Relaxed point defects in Al2Se2S (Cc)

Each is one defect in a periodic cell, named by the atoms that it adds and removes. Nearby atoms may have rearranged, and its site needn't be the most stable one. Unless it was free, the lattice is the bulk crystal's, which may come from another functional.

One S vacancy (Al20S9Se20, charge +2), relaxed in r2SCAN+rVV10:
49
Lattice="-7.7409 0 -6.2504 -5.7671 9.8999 0.008 9.5603 3.3 -6.2745" pbc="T T T"
Al 1.833 3.804 -10.217
Al -3.985 7.335 -10.157
Al -0.096 7.005 -10.095
Al -5.697 10.435 -9.982
Se -0.136 2.839 -9.385
Se -2.148 5.963 -9.396
Se -0.122 9.31 -9.375
Se -1.963 12.54 -9.434
S -3.945 9.342 -9.282
S 1.589 5.804 -9.124
Al 0.382 4.712 -7.414
Al -8.242 8.979 -7.185
Al 5.737 5.881 -7.074
Al 4.023 2.791 -7.023
Al -7.64 2.878 -6.999
Al -5.807 5.835 -7.044
Al -2.162 6.196 -6.955
Al 0.058 9.101 -6.978
Al -11.651 9.252 -7.042
Al 3.933 9.452 -6.953
Se -1.808 3.894 -6.414
Se -7.832 0.554 -6.336
S 5.804 3.829 -6.336
S -0.123 6.919 -6.328
Se 3.754 7.112 -6.322
S -11.565 7.21 -6.261
Se -1.928 10.319 -6.32
Se -9.692 10.576 -6.308
Se 1.851 3.326 -6.167
S -5.818 3.813 -6.214
Se -9.691 3.904 -6.22
Se -7.849 6.902 -6.239
Se -4.094 7.342 -6.237
Se 1.875 10.467 -6.198
Al -1.878 4.058 -3.959
Al -1.944 10.595 -3.917
Al -3.721 0.446 -3.847
Al 2.069 3.709 -3.796
Al -3.831 7.043 -3.805
Al -7.711 7.254 -3.814
S -7.625 9.356 -3.262
Se -3.875 2.793 -3.239
Se 1.809 6.043 -3.202
Se -0.038 9.219 -3.22
Se -3.944 9.394 -3.211
Se -0.044 2.7 -3.148
S 3.877 2.708 -3.092
Se -5.843 5.915 -3.099
S -1.981 6.089 -3.147

One S vacancy (Al20S9Se20, charge -2), loosely relaxed in r2SCAN+rVV10:
49
Lattice="-7.7409 0 -6.2504 -5.7671 9.8999 0.008 9.5603 3.3 -6.2745" pbc="T T T"
Al 1.828 3.996 -10.187
Al -0.025 7.028 -10.089
Al -3.967 7.326 -10.137
Al -5.804 10.404 -10.136
Se -0.111 2.811 -9.466
Se -2.091 6.004 -9.377
S 1.822 6.061 -9.437
S -3.982 9.39 -9.409
Se -0.177 9.36 -9.434
Se -2.027 12.611 -9.412
Al -7.616 2.855 -6.978
Al 3.829 2.899 -6.988
Al -5.918 5.863 -6.97
Al 5.699 5.877 -7.047
Al -11.419 9.25 -7.002
Al -0.088 9.238 -7.015
Al 3.884 9.495 -7.01
Al -0.201 2.266 -6.924
Al -1.98 6.218 -6.918
Al -6.839 9.463 -6.637
Se -7.7 0.521 -6.341
S -5.74 3.771 -6.342
S 5.679 3.837 -6.287
Se -2.09 3.915 -6.314
Se 1.774 3.889 -6.302
Se -7.979 6.816 -6.316
S -11.612 7.183 -6.264
S -0.115 7.19 -6.278
Se 3.742 7.157 -6.319
Se -4.074 7.335 -6.29
Se -9.478 10.425 -6.286
Se -2.061 10.462 -6.307
Se 1.828 10.548 -6.325
Se -9.711 3.847 -6.25
Al -7.761 7.223 -4.002
Al -3.749 0.417 -3.928
Al 1.994 3.76 -3.912
Al -2.005 4.058 -3.946
Al -3.833 7.108 -3.881
Al -1.856 10.6 -3.87
Se -3.922 2.745 -3.185
Se -0.098 2.755 -3.162
S 3.786 2.765 -3.157
S -2.035 6.098 -3.154
Se 1.818 6.077 -3.182
S -7.712 9.278 -3.198
Se -3.898 9.427 -3.178
Se -5.84 5.982 -3.149
Se -0.008 9.341 -3.075

One S vacancy (Al20S9Se20, charge +1, atomic moments summing to 0.4 μB), relaxed in r2SCAN+rVV10:
49
Lattice="-7.7409 0 -6.2504 -5.7671 9.8999 0.008 9.5603 3.3 -6.2745" pbc="T T T"
Al 1.84 3.795 -10.245
Al -4.018 7.335 -10.155
Al -0.114 6.997 -10.097
Al -5.78 10.389 -9.985
Se -0.136 2.841 -9.41
Se -2.173 5.962 -9.401
Se -0.117 9.295 -9.385
Se -1.971 12.534 -9.432
S -3.978 9.348 -9.303
S 1.571 5.785 -9.138
Al 0.341 4.624 -7.478
Al 5.724 5.876 -7.072
Al -7.638 2.843 -7.004
Al 4.013 2.776 -7.023
Al -5.93 5.882 -7.01
Al -2.183 6.181 -6.954
Al 0.044 9.087 -6.981
Al -11.53 9.207 -7.037
Al 3.912 9.458 -6.966
Al -7.568 9.424 -6.89
Se -7.769 0.511 -6.357
Se -1.844 3.87 -6.425
S -0.141 6.898 -6.355
S 5.785 3.828 -6.324
Se -7.916 7.051 -6.312
Se 3.739 7.111 -6.326
S -11.573 7.158 -6.258
Se -1.926 10.315 -6.298
Se -9.664 10.553 -6.3
Se 1.846 3.337 -6.167
S -5.843 3.834 -6.238
Se -9.688 3.877 -6.223
Se -4.119 7.322 -6.238
Se 1.856 10.46 -6.207
Al -1.905 4.036 -3.968
Al -3.737 0.44 -3.902
Al -7.723 7.244 -3.908
Al -1.91 10.561 -3.872
Al 2.044 3.713 -3.788
Al -3.836 7.04 -3.809
Se -0.064 2.678 -3.159
Se -3.893 2.78 -3.229
Se 1.783 6.045 -3.2
S -1.986 6.07 -3.175
S -7.672 9.326 -3.238
Se -3.938 9.384 -3.201
S 3.854 2.707 -3.104
Se -5.856 5.924 -3.111
Se -0.048 9.231 -3.117

One S vacancy (Al20S9Se20, charge -1, atomic moments summing to 0.4 μB), relaxed in r2SCAN+rVV10:
49
Lattice="-7.7409 0 -6.2504 -5.7671 9.8999 0.008 9.5603 3.3 -6.2745" pbc="T T T"
Al 1.83 3.981 -10.161
Al 0.003 7.032 -10.101
Al -3.949 7.306 -10.14
Al -5.785 10.365 -10.143
Se -0.143 9.37 -9.454
Se -0.122 2.765 -9.442
Se -2.061 5.996 -9.385
S 1.821 6.039 -9.409
S -3.986 9.359 -9.378
Se -2.025 12.588 -9.406
Al -0.241 2.269 -6.967
Al -7.633 2.853 -6.974
Al 3.844 2.874 -6.985
Al -5.88 5.898 -7.004
Al 5.705 5.903 -7.041
Al -11.48 9.231 -7.015
Al -0.058 9.217 -7.034
Al 3.896 9.484 -7.005
Al -1.913 6.195 -6.945
Al -7.176 9.646 -6.822
Se -7.732 0.521 -6.317
S -5.8 3.828 -6.301
Se 1.728 3.766 -6.293
Se -9.697 3.896 -6.257
Se -2.075 3.89 -6.304
S 5.666 3.861 -6.274
Se -7.847 7.081 -6.339
S -11.597 7.173 -6.26
S -0.075 7.177 -6.269
Se 3.739 7.15 -6.318
Se -3.99 7.275 -6.282
Se -2.027 10.437 -6.307
Se -9.564 10.489 -6.281
Se 1.839 10.541 -6.318
Al -7.727 7.268 -3.965
Al -3.765 0.437 -3.892
Al 1.984 3.72 -3.89
Al -1.986 4.035 -3.921
Al -3.797 7.067 -3.866
Al -1.886 10.594 -3.877
Se -0.097 2.706 -3.155
Se -3.934 2.765 -3.179
Se 1.83 6.053 -3.202
S -7.701 9.333 -3.201
Se -3.905 9.397 -3.19
S 3.792 2.749 -3.141
Se -5.834 5.981 -3.148
S -1.998 6.072 -3.132
Se -0.028 9.311 -3.088

One Se vacancy (Al20S10Se19, charge +2), loosely relaxed in r2SCAN+rVV10:
49
Lattice="-7.7409 0 -6.2504 -5.7671 9.8999 0.008 9.5603 3.3 -6.2745" pbc="T T T"
Al -5.892 10.454 -10.263
Al 1.907 4.031 -10.088
Al 0.048 7.08 -10.097
Al -4.012 7.239 -10.046
Se -0.131 2.834 -9.476
Se -0.127 9.435 -9.516
Se -2.035 6.029 -9.419
S 1.852 6.083 -9.363
Se -2.022 12.504 -9.396
Al 5.868 3.725 -8.96
S -4.423 9.233 -9.033
Al -6.361 9.094 -7.518
Al -0.067 9.225 -7.087
Al -0.069 2.653 -7.05
Al 3.712 2.795 -6.971
Al -7.65 2.925 -7.004
Al -5.759 5.749 -6.998
Al -1.814 6.138 -6.982
Al 5.692 6.105 -7.021
Al 3.863 9.43 -7.047
S 5.704 3.857 -6.607
Se -7.584 7.231 -6.445
Se 1.842 10.583 -6.399
Se -2.063 3.823 -6.332
Se 1.799 4.023 -6.288
Se -3.893 7.137 -6.276
S -0.013 7.182 -6.319
Se -2.05 10.392 -6.282
Se -7.869 0.624 -6.248
S -5.771 3.715 -6.247
Se -9.677 4.013 -6.246
S -11.682 7.209 -6.232
Se 3.684 7.172 -6.225
S -5.888 10.618 -6.054
Al -7.68 7.337 -3.984
Al 1.959 3.684 -3.877
Al -1.951 3.98 -3.91
Al -3.753 6.979 -3.858
Al -1.954 10.611 -3.852
S -7.603 9.412 -3.313
Se -3.985 9.361 -3.284
Se -3.96 2.789 -3.154
S 3.836 2.781 -3.207
Se -5.837 5.948 -3.179
Se 1.787 5.983 -3.168
Se -0.069 9.272 -3.235
Se -0.085 2.633 -3.145
S -1.95 6.021 -3.112
Al -4.403 9.045 -1

One Se vacancy (Al20S10Se19, charge -2), loosely relaxed in r2SCAN+rVV10:
49
Lattice="-7.7409 0 -6.2504 -5.7671 9.8999 0.008 9.5603 3.3 -6.2745" pbc="T T T"
Al 2.008 3.944 -10.198
Al -3.925 7.306 -10.189
Al 0.035 6.989 -10.103
Al -5.831 10.273 -10.058
Se -0.034 2.755 -9.491
Se -2.057 5.968 -9.413
S 1.834 5.982 -9.388
S -3.963 9.328 -9.378
Se -0.094 9.31 -9.441
Se -1.872 12.603 -9.426
Al -11.027 9.24 -7.204
Al -0.159 2.58 -7.07
Al 3.921 2.866 -7.057
Al 5.744 5.881 -7.078
Al -5.936 6.074 -7.05
Al -7.567 2.866 -6.96
Al -1.929 6.205 -6.993
Al -0.025 9.21 -7.023
Al 3.963 9.533 -7.013
Al -8.51 9.7 -6.593
Se 3.797 7.174 -6.355
Se -2.005 10.448 -6.365
Se -7.359 0.564 -6.326
Se 1.807 3.809 -6.282
Se -9.656 3.864 -6.258
Se -2.083 3.886 -6.333
S -5.842 4.028 -6.282
S -0.087 7.148 -6.293
S -11.542 7.233 -6.305
Se -3.968 7.301 -6.32
S -6.349 10.499 -6.31
Se -7.878 7.24 -6.22
Se 1.872 10.485 -6.241
S 5.621 3.909 -6.149
Al -9.158 10.185 -4.064
Al 1.988 3.714 -3.853
Al -1.976 4 -3.903
Al -3.801 7.051 -3.895
Al -1.949 10.52 -3.935
Al -7.653 7.28 -3.833
Se -4.007 9.372 -3.327
Se -3.837 2.644 -3.212
S -1.975 6.064 -3.186
Se 1.824 6.079 -3.245
S 3.729 2.649 -3.073
Se -0.075 2.696 -3.141
Se -5.783 5.887 -3.145
Se -0.12 9.296 -3.085
S -7.707 9.144 -2.717

One Se vacancy (Al20S10Se19, charge +1, atomic moments summing to 0.4 μB), loosely relaxed in r2SCAN+rVV10:
49
Lattice="-7.7409 0 -6.2504 -5.7671 9.8999 0.008 9.5603 3.3 -6.2745" pbc="T T T"
Al -5.921 10.457 -10.279
Al 1.885 4.034 -10.186
Al 0.031 7.08 -10.117
Al -4.034 7.246 -10.076
Se -0.139 2.83 -9.486
Se -0.128 9.432 -9.524
Se -2.06 6.045 -9.421
S 1.811 6.058 -9.365
Se -2.047 12.519 -9.4
Al 5.838 3.733 -8.992
S -4.45 9.232 -9.041
Al -6.374 9.085 -7.537
Al -0.084 2.651 -7.066
Al -0.06 9.231 -7.096
Al 3.895 9.538 -7.053
Al -7.658 2.797 -6.972
Al 3.695 2.795 -6.979
Al -5.789 5.731 -6.991
Al 5.656 6.123 -7.031
Al -1.848 6.155 -6.981
Al -11.42 9.262 -6.942
S 5.676 3.876 -6.625
Se -7.604 7.225 -6.449
Se 1.824 10.613 -6.406
Se -7.788 0.491 -6.301
S -5.795 3.691 -6.261
Se -2.073 3.832 -6.342
Se -9.668 3.967 -6.264
Se 1.778 4.012 -6.284
Se -3.93 7.135 -6.262
S -0.037 7.185 -6.327
Se -2.056 10.387 -6.306
S -11.628 7.16 -6.207
Se 3.665 7.225 -6.248
S -5.961 10.618 -6.065
Al -7.683 7.347 -3.987
Al 1.943 3.659 -3.871
Al -1.96 3.985 -3.914
Al -2.035 10.554 -3.854
Al -3.773 7.032 -3.816
S 3.828 2.749 -3.25
Se -0.085 9.275 -3.251
S -7.62 9.405 -3.279
Se -3.979 2.8 -3.171
Se -5.846 5.957 -3.178
Se 1.788 5.966 -3.168
Se -3.987 9.344 -3.159
Se -0.106 2.626 -3.148
S -1.958 6.027 -3.134

One Al vacancy (Al19S10Se20, charge -3), relaxed in r2SCAN+rVV10:
49
Lattice="-7.7409 0 -6.2504 -5.7671 9.8999 0.008 9.5603 3.3 -6.2745" pbc="T T T"
Al -3.97 7.272 -10.181
Al -0.076 7.192 -10.124
Al -5.777 10.435 -10.032
S 1.778 6.191 -9.672
Se -0.094 2.778 -9.465
Se -0.231 9.522 -9.463
Se -2.064 6.001 -9.423
S -3.971 9.317 -9.437
Se -2.093 12.744 -9.429
Al -0.053 2.56 -7.153
Al 3.925 2.915 -7.13
Al 5.832 5.902 -7.054
Al -0.06 9.25 -7.057
Al -5.826 5.812 -7.015
Al -1.886 6.141 -7
Al -11.686 9.295 -6.981
Al -7.657 9.431 -6.995
Al 3.899 9.465 -6.984
Se -2.008 3.83 -6.356
Se 3.795 7.118 -6.36
S -11.557 7.162 -6.384
S -0.036 7.16 -6.398
Se -7.838 0.475 -6.321
S -5.705 3.775 -6.297
Se -9.622 3.942 -6.267
Se 1.836 3.867 -6.31
Se -7.78 7.083 -6.311
Se -3.946 7.201 -6.301
S -5.853 10.426 -6.29
Se -1.999 10.469 -6.321
Se 1.844 10.497 -6.271
S 5.691 3.884 -6.239
Se -9.679 10.464 -6.243
Al -7.542 2.692 -5.627
Al 1.89 3.633 -3.895
Al -1.849 3.955 -3.933
Al -3.783 7.056 -3.859
Al -7.73 7.311 -3.886
Al -1.938 10.593 -3.9
Al -3.81 0.377 -3.777
S 3.771 2.737 -3.169
Se -3.862 2.768 -3.187
S -1.962 6.046 -3.229
Se 1.844 6.01 -3.195
Se -0.073 9.223 -3.17
S -7.666 9.359 -3.176
Se -3.912 9.375 -3.212
Se -0.084 2.699 -3.112
Se -5.844 5.981 -3.147

One Al vacancy (Al19S10Se20, charge -2, atomic moments summing to 0.6 μB), loosely relaxed in r2SCAN+rVV10:
49
Lattice="-7.7409 0 -6.2504 -5.7671 9.8999 0.008 9.5603 3.3 -6.2745" pbc="T T T"
Al -3.977 7.267 -10.175
Al -0.101 7.186 -10.123
Al -5.779 10.429 -10.027
S 1.775 6.181 -9.712
Se -0.072 2.78 -9.459
Se -0.222 9.516 -9.456
Se -2.07 12.636 -9.47
Se -2.072 5.982 -9.425
S -3.978 9.308 -9.42
Al -0.054 2.556 -7.143
Al 3.894 2.9 -7.127
Al 5.798 5.897 -7.054
Al -5.816 5.863 -7.019
Al -1.879 6.14 -6.999
Al -0.06 9.249 -7.045
Al -11.624 9.284 -7.017
Al -7.651 9.43 -7.003
Al 3.883 9.466 -6.977
S -5.684 3.803 -6.353
Se 3.781 7.12 -6.354
S -0.024 7.153 -6.406
Se -7.806 0.549 -6.338
Se -2.001 3.829 -6.332
Se 1.831 3.872 -6.299
S 5.686 3.862 -6.278
Se -9.654 3.958 -6.279
Se -7.787 7.089 -6.303
S -11.595 7.191 -6.325
Se -3.927 7.219 -6.287
S -5.854 10.422 -6.278
Se -2.013 10.459 -6.322
Se 1.839 10.511 -6.263
Se -9.669 10.488 -6.247
Al -7.539 2.821 -5.661
Al 1.91 3.642 -3.864
Al -1.862 3.936 -3.907
Al -3.774 7.03 -3.854
Al -7.721 7.311 -3.878
Al -1.931 10.599 -3.902
Al -3.801 0.39 -3.791
S 3.791 2.74 -3.162
Se -3.893 2.762 -3.191
S -1.964 6.019 -3.184
Se 1.822 6.015 -3.199
Se -0.079 9.217 -3.174
S -7.668 9.364 -3.161
Se -3.912 9.363 -3.21
Se -0.076 2.61 -3.14
Se -5.841 5.975 -3.141

One interstitial S atom (Al20S11Se20, charge -2), loosely relaxed in r2SCAN+rVV10:
51
Lattice="-7.7409 0 -6.2504 -5.7671 9.8999 0.008 9.5603 3.3 -6.2745" pbc="T T T"
Se -0.115 7.019 -12.203
S -2.33 10.683 -12.199
Al -5.638 10.325 -10.274
Al 1.895 3.959 -10.247
Al -3.797 7.263 -10.19
Se -0.201 9.438 -9.594
Se -0.078 2.743 -9.514
S 2.073 5.993 -9.533
Al 0.078 6.974 -9.547
Se -2.012 12.527 -9.412
Se -2.072 5.863 -9.322
S -3.95 9.279 -9.35
Al 4.404 9.24 -7.312
Al 0.06 9.334 -7.195
Al -0.095 2.596 -7.061
Al -5.822 5.961 -7.125
S 0.151 7.112 -7.108
Al 3.9 2.832 -7.008
Al 5.82 5.835 -7.017
Al -11.566 9.215 -7.035
Al -7.618 9.466 -7.025
Al -7.663 2.94 -6.895
Al -1.88 6.127 -6.749
Se -7.869 7.127 -6.472
Se -7.756 0.575 -6.399
S -5.779 3.912 -6.366
Se 3.844 7.068 -6.357
Se 2.049 10.345 -6.415
Se -2.068 3.725 -6.312
S 5.744 3.747 -6.317
Se 1.83 3.871 -6.303
Se -4.001 7.266 -6.338
S -5.808 10.445 -6.292
Se -1.972 10.372 -6.345
Se -9.673 10.528 -6.305
S -1.432 6.427 -4.464
Al -7.779 7.289 -4.032
Al -3.757 0.41 -3.876
Al 1.938 3.742 -3.859
Al -3.598 6.924 -3.87
Al -1.937 10.568 -3.926
Al -2.036 4.311 -3.774
Se -5.903 6.034 -3.35
Se 1.893 6.091 -3.3
Se -3.865 2.676 -3.173
S 3.747 2.712 -3.18
S -7.697 9.316 -3.233
Se -3.857 9.28 -3.2
Se 0.015 9.358 -3.21
Se -0.172 2.875 -3.085
S -3.025 5.618 -2.078

One interstitial S atom (Al20S11Se20, charge -1, atomic moments summing to 0.7 μB), loosely relaxed in r2SCAN+rVV10:
51
Lattice="-7.7409 0 -6.2504 -5.7671 9.8999 0.008 9.5603 3.3 -6.2745" pbc="T T T"
S -2.197 10.613 -12.281
Se -0.123 7.037 -12.231
Al -5.637 10.324 -10.258
Al 1.877 3.97 -10.226
Al -3.811 7.259 -10.186
Se -0.174 9.431 -9.569
Se -0.089 2.744 -9.514
S 2.053 6.015 -9.533
Al 0.059 6.981 -9.484
Se -1.998 12.553 -9.45
S -3.905 9.301 -9.395
Se -2.073 5.855 -9.326
Al 4.312 9.224 -7.3
Al 0.063 9.343 -7.168
Al -0.086 2.584 -7.066
Al -5.827 5.95 -7.13
Al 3.901 2.827 -7.028
Al 5.81 5.826 -7.01
S 0.106 7.117 -7.019
Al -11.547 9.249 -7.039
Al -7.601 9.461 -7.044
Al -7.654 2.927 -6.89
Al -1.934 6.105 -6.754
Se -7.864 7.128 -6.471
Se -7.764 0.546 -6.375
S -5.775 3.905 -6.358
Se 3.823 7.044 -6.356
Se -4.02 7.293 -6.359
Se -1.971 10.377 -6.353
Se 2.071 10.361 -6.412
Se -2.06 3.706 -6.309
S 5.751 3.735 -6.338
Se 1.836 3.867 -6.315
S -5.791 10.432 -6.306
Se -9.65 10.539 -6.319
S -1.525 6.376 -4.42
Al -7.764 7.303 -4.045
Al -3.732 0.434 -3.895
Al 1.957 3.739 -3.874
Al -3.671 6.997 -3.868
Al -1.917 10.588 -3.935
Al -2.009 4.223 -3.772
Se -5.89 6.009 -3.362
Se 1.877 6.09 -3.305
Se -3.885 2.715 -3.172
S 3.767 2.725 -3.176
S -7.688 9.323 -3.228
Se -3.871 9.332 -3.198
Se 0.016 9.335 -3.232
Se -0.142 2.837 -3.081
S -3.012 5.68 -2.015

One interstitial S atom (Al20S11Se20, charge -3, atomic moments summing to 0.4 μB), loosely relaxed in r2SCAN+rVV10:
51
Lattice="-7.7409 0 -6.2504 -5.7671 9.8999 0.008 9.5603 3.3 -6.2745" pbc="T T T"
Se -0.115 6.966 -12.178
S -2.435 10.748 -12.146
Al 1.922 3.946 -10.295
Al -5.626 10.323 -10.304
Al -3.784 7.247 -10.182
Se -0.042 2.735 -9.568
Se -0.186 9.424 -9.609
S 2.083 5.957 -9.518
Al 0.09 6.945 -9.549
S -3.954 9.27 -9.357
Se -2 12.509 -9.404
Se -2.065 5.858 -9.308
Al 4.496 9.233 -7.319
Al 0.054 9.318 -7.205
Al -0.106 2.624 -7.11
Al -5.791 5.973 -7.12
S 0.177 7.102 -7.131
Al -11.558 9.21 -7.063
Al 3.889 2.817 -6.999
Al -7.679 2.974 -6.966
Al 5.808 5.795 -6.987
Al -7.602 9.494 -7.004
Al -1.856 6.14 -6.687
Se -7.731 0.61 -6.448
Se -2.063 3.738 -6.354
S -5.804 3.924 -6.361
Se -7.83 7.153 -6.449
Se -3.985 7.298 -6.364
Se 2.033 10.332 -6.432
S 5.719 3.717 -6.257
Se 1.83 3.877 -6.317
Se 3.857 7.08 -6.345
Se -1.982 10.353 -6.349
Se -9.672 10.522 -6.283
S -5.79 10.483 -6.298
S -1.33 6.535 -4.449
Al -7.742 7.274 -4.003
Al 1.871 3.736 -3.875
Al -2.226 4.448 -3.856
Al -3.566 6.744 -3.927
Al -1.978 10.524 -3.923
Al -3.75 0.415 -3.842
Se -5.899 5.981 -3.324
Se 1.907 6.087 -3.297
S 3.658 2.671 -3.177
Se -3.842 9.173 -3.215
S -7.68 9.314 -3.228
Se 0.024 9.409 -3.183
Se -3.904 2.651 -3.108
Se -0.282 2.982 -3.125
S -2.941 5.694 -1.951

One interstitial Se atom (Al20S10Se21, charge -2), loosely relaxed in r2SCAN+rVV10:
51
Lattice="-7.7409 0 -6.2504 -5.7671 9.8999 0.008 9.5603 3.3 -6.2745" pbc="T T T"
Se -0.104 7.065 -12.199
S -2.331 10.714 -12.173
Al -5.606 10.372 -10.253
Al 1.907 3.999 -10.218
Al -3.769 7.297 -10.165
Al 0.1 7.023 -9.562
Se -0.197 9.492 -9.588
Se -0.06 2.782 -9.481
S 2.1 6.044 -9.548
Se -2.009 12.562 -9.378
Se -2.042 5.889 -9.323
S -3.931 9.311 -9.32
Al 4.391 9.275 -7.285
Al 0.069 9.372 -7.188
Al -5.799 5.987 -7.083
S 0.183 7.15 -7.143
Al -0.084 2.627 -7.025
Al 3.905 2.868 -6.973
Al 5.819 5.871 -6.987
Al -11.56 9.246 -7.008
Al -7.601 9.505 -6.987
Al -7.646 2.963 -6.861
Al -1.842 6.147 -6.765
Se -7.852 7.162 -6.456
Se -7.752 0.601 -6.368
Se 2.056 10.383 -6.395
Se -2.063 3.752 -6.294
S 5.752 3.784 -6.286
S -5.761 3.935 -6.336
Se 1.838 3.911 -6.266
Se 3.84 7.097 -6.328
Se -3.964 7.275 -6.302
Se -1.957 10.404 -6.314
S -5.787 10.478 -6.256
Se -9.666 10.556 -6.274
Se -1.274 6.515 -4.378
Al -7.775 7.338 -4.015
Al -1.922 10.6 -3.893
Al -3.754 0.437 -3.847
Al 1.95 3.766 -3.822
Al -3.6 6.965 -3.834
Al -2.031 4.299 -3.731
Se -5.916 6.075 -3.323
S 3.765 2.745 -3.152
Se 1.95 6.111 -3.249
Se -3.854 9.325 -3.171
S -7.686 9.361 -3.209
Se 0.05 9.436 -3.166
Se -3.872 2.704 -3.146
Se -0.154 2.875 -3.052
S -3.053 5.641 -2.058

One interstitial Se atom (Al20S10Se21, charge -1, atomic moments summing to 0.6 μB), loosely relaxed in r2SCAN+rVV10:
51
Lattice="-7.7409 0 -6.2504 -5.7671 9.8999 0.008 9.5603 3.3 -6.2745" pbc="T T T"
Se -0.111 7.1 -12.257
Al 1.912 3.996 -10.198
Al -3.796 7.309 -10.175
Al -5.644 10.389 -10.14
Al 0.086 7.008 -9.654
Se -0.161 9.462 -9.563
Se -0.08 2.81 -9.462
S 2.072 6.04 -9.498
S -3.899 9.337 -9.354
Se -2.012 12.531 -9.4
Se -2.048 5.906 -9.343
Al -0.005 9.345 -7.163
Al -5.823 5.953 -7.068
Al 3.967 9.462 -7.097
Al -0.066 2.629 -7.02
Al 3.894 2.875 -6.992
Al 5.797 5.916 -7.041
S 0.148 7.138 -7.043
Al -11.559 9.24 -7.019
Al -7.652 2.932 -6.899
Al -7.601 9.499 -6.944
Al -1.902 6.137 -6.819
Se -7.832 7.154 -6.392
Se -7.76 0.568 -6.346
Se -2.082 3.744 -6.329
S 5.707 3.848 -6.286
S -5.789 3.91 -6.303
Se 1.839 3.929 -6.269
Se 3.817 7.157 -6.345
Se -3.99 7.262 -6.293
Se -1.994 10.415 -6.306
Se -9.672 10.536 -6.256
Se 1.902 10.526 -6.312
S -5.779 10.481 -6.249
S -11.738 7.287 -6.071
Se -1.195 6.553 -4.417
Al -7.718 7.318 -3.964
Al -1.917 4.192 -3.861
Al -3.61 6.99 -3.857
Al -1.91 10.606 -3.883
Al -3.751 0.423 -3.828
Al 2.003 3.753 -3.833
Se -3.853 2.708 -3.183
Se -5.849 6.048 -3.22
Se 1.957 6.095 -3.229
S -7.684 9.344 -3.165
Se -3.851 9.334 -3.183
S 3.817 2.75 -3.141
Se -0.079 2.795 -3.095
Se 0.038 9.412 -3.123
S -2.704 5.637 -2.271

One interstitial Al atom (Al21S10Se20, charge +3), relaxed in r2SCAN+rVV10:
51
Lattice="-7.7409 0 -6.2504 -5.7671 9.8999 0.008 9.5603 3.3 -6.2745" pbc="T T T"
Al 1.763 4.004 -10.172
Al -3.885 7.391 -10.214
Al -0.017 7.021 -10.14
Al -5.762 10.393 -10.122
Se -0.239 2.804 -9.471
Se -2.098 5.958 -9.428
S 1.763 6.043 -9.359
S -3.963 9.392 -9.397
Se -0.24 9.35 -9.407
Se -2.127 12.555 -9.418
Al -0.064 2.603 -7.06
Al 3.857 2.9 -7.011
Al 5.704 5.917 -7.024
Al -2.019 6.09 -7.026
Al -11.56 9.233 -6.974
Al -0.068 9.346 -7.006
Al 3.916 9.479 -6.968
Al -7.654 2.86 -6.936
Al -5.903 5.943 -6.893
S 5.747 3.822 -6.408
S -5.691 10.425 -6.392
Se -2.096 10.444 -6.355
Se -7.809 0.526 -6.318
Se -3.937 0.736 -6.266
Se -2.069 3.8 -6.317
S -5.811 3.862 -6.301
Se -9.709 3.953 -6.273
Se 1.797 3.972 -6.308
S -11.534 7.148 -6.311
Se -7.88 7.147 -6.27
Se 3.701 7.138 -6.337
S -0.108 7.151 -6.291
Se -3.967 7.288 -6.294
Se 1.856 10.573 -6.307
Al -7.591 9.531 -5.835
Al -0.208 7.193 -4.027
Al -2.017 10.643 -3.957
Al -3.995 0.563 -3.851
Al 1.929 3.648 -3.929
Al -1.977 3.907 -3.922
Al -7.808 7.162 -3.855
Al -3.908 7.172 -3.866
S -7.77 9.405 -3.474
S 3.776 2.784 -3.175
Se -4.02 2.89 -3.165
S -1.996 6.082 -3.158
Se 1.828 6.067 -3.176
Se -3.98 9.446 -3.164
Se -0.111 2.657 -3.135
Se -5.844 5.962 -3.132
Se -0.114 9.376 -3.081

S in place of one Al atom (Al19S11Se20, charge +1), relaxed in r2SCAN+rVV10:
50
Lattice="-7.7409 0 -6.2504 -5.7671 9.8999 0.008 9.5603 3.3 -6.2745" pbc="T T T"
Al 1.841 3.972 -10.157
Al 0.037 6.998 -10.086
Al -3.916 7.297 -10.15
Al -5.754 10.347 -10.128
Se -0.147 2.766 -9.432
Se -2.038 5.964 -9.398
S 1.852 6.009 -9.368
S -3.948 9.354 -9.399
Se -0.163 9.356 -9.44
Se -2.14 12.395 -9.371
Al -11.573 9.221 -7.065
Al -7.625 9.479 -7.062
Al -0.041 2.609 -7.004
Al 3.884 2.855 -6.963
Al -5.802 5.915 -7.021
Al 5.734 5.929 -6.995
Al -1.859 6.17 -6.979
Al -0.039 9.205 -7.01
Al -7.628 2.881 -6.934
Al 3.92 9.487 -6.943
Se -9.673 10.629 -6.497
Se -7.771 0.536 -6.309
Se -2.011 3.845 -6.291
S 5.715 3.853 -6.299
Se 3.744 7.148 -6.323
Se -7.809 7.157 -6.334
Se -3.917 7.244 -6.291
S -0.039 7.153 -6.27
Se -2.027 10.418 -6.316
Se 1.849 10.559 -6.307
Se -9.676 3.94 -6.226
S -5.825 3.888 -6.214
Se 1.849 3.925 -6.248
S -11.559 7.194 -6.248
S -5.853 10.455 -6.237
S -3.751 0.362 -3.861
Al -1.899 4.033 -3.885
Al -3.779 7.051 -3.88
Al -7.765 7.199 -3.945
Al -1.952 10.561 -3.903
Al 2.013 3.717 -3.823
Se 1.846 6.055 -3.184
Se -0.049 9.219 -3.209
Se -3.98 9.377 -3.229
Se -0.059 2.675 -3.112
S 3.816 2.693 -3.088
Se -3.928 2.895 -3.14
Se -5.845 6.027 -3.117
S -1.993 6.064 -3.09
S -7.862 9.389 -3.131
